Relaxed surfaces of CsIn3F6 (Fm-3m)

Miller indices refer to the conventional cell with roughly a = 9.2 Å. A slab's termination, or an adsorbate's site, needn't be the most stable one. Unless it was free, the lattice is the bulk crystal's, which may come from another functional.

A (331) slab (5 Cs, 30 F and 15 In atoms), relaxed in r2SCAN+rVV10 with the first 24 atoms held:
50
Lattice="6.3705 0 0 3.1853 13.8842 0 0 0 28.7812" pbc="T T F"
Cs 3.185 5.115 12.324
F 6.371 5.115 12.324
F 4.778 12.057 12.324
F 7.963 12.057 12.324
In 6.371 2.923 12.84
In 3.185 0.731 13.357
F 6.371 0.731 13.357
F 4.778 7.673 13.357
F 7.963 7.673 13.357
In 3.185 12.423 13.874
F 1.593 3.288 14.391
F 4.778 3.288 14.391
F 3.185 10.23 14.391
Cs 6.371 10.23 14.391
In 3.185 8.038 14.907
F 3.185 5.846 15.424
In 6.371 5.846 15.424
F 4.778 12.788 15.424
F 7.963 12.788 15.424
In 3.185 3.654 15.941
F 3.185 1.461 16.457
Cs 6.371 1.461 16.457
F 4.778 8.404 16.457
F 7.963 8.404 16.457
F 1.477 1.778 8.901
F 4.94 1.782 8.885
In 6.166 3.76 9.346
F 4.158 10.604 9.626
F 3.772 3.97 9.764
In 3.183 2.024 9.909
Cs 3.116 13.312 10.044
In 6.237 11.209 10.449
F 4.55 7.171 10.533
In 3.219 8.985 10.742
F 3.453 0.243 10.848
F 5.483 9.44 11.633
In 6.38 7.372 11.683
F 2.36 2.466 11.765
F 1.557 4.206 16.999
F 4.733 4.099 17.207
F 6.188 10.714 17.381
In 3.693 11.462 17.381
In 6.805 13.315 17.685
In 6.338 8.693 17.799
F 6.49 6.629 18.007
F 4.616 13.299 18.106
Cs 3.173 6.663 18.73
In 6.211 4.107 19.365
F 5.323 8.808 19.492
F 4.478 4.873 20.195

A (211) slab (6 Cs, 36 F and 18 In atoms), relaxed in r2SCAN+rVV10 with the first 30 atoms held:
60
Lattice="6.3705 0 0 0 15.6045 0 0 0 30.1725" pbc="T T F"
F 1.593 5.201 12.788
F 4.778 5.201 12.788
F 1.593 13.004 12.788
F 4.778 13.004 12.788
In 0 2.601 13.707
F 3.185 2.601 13.707
In 0 6.502 13.707
Cs 0 10.403 13.707
F 3.185 10.403 13.707
In 0 14.304 13.707
F 1.593 0 14.627
F 4.778 0 14.627
F 1.593 7.802 14.627
F 4.778 7.802 14.627
In 3.185 1.3 15.546
F 0 5.201 15.546
Cs 3.185 5.201 15.546
In 3.185 9.103 15.546
F 0 13.004 15.546
In 3.185 13.004 15.546
F 1.593 2.601 16.466
F 4.778 2.601 16.466
F 1.593 10.403 16.466
F 4.778 10.403 16.466
Cs 0 0 17.385
F 3.185 0 17.385
In 0 3.901 17.385
In 0 7.802 17.385
F 3.185 7.802 17.385
In 0 11.703 17.385
F 0.144 2.768 8.731
F 5.171 0.035 9.644
Cs 6.364 5.402 9.883
F 3.199 4.961 10.243
In 0.312 9.292 10.163
In 6.274 1.574 10.281
F 3.535 12.841 10.364
In 5.732 12.844 10.472
F 5.042 10.592 11.094
F 1.549 2.645 11.236
F 4.809 2.695 11.306
In 2.715 11.16 11.506
Cs 3.138 15.369 11.811
F 0.046 7.789 11.938
F 0.136 0.483 12.044
In 3.161 3.967 11.988
F 4.777 12.885 17.879
F 4.334 5.409 18.104
F 1.463 12.991 18.083
F 0.002 10.293 18.861
In 3.184 6.683 19.22
In 2.797 2.861 19.277
F 1.383 7.636 19.329
Cs 3.118 10.618 19.338
In 2.984 14.676 19.49
F 1.628 0.873 19.587
F 4.611 7.909 19.956
F 2.571 5.12 20.32
In 6.221 9.101 21.444
F 4.651 10.456 21.546
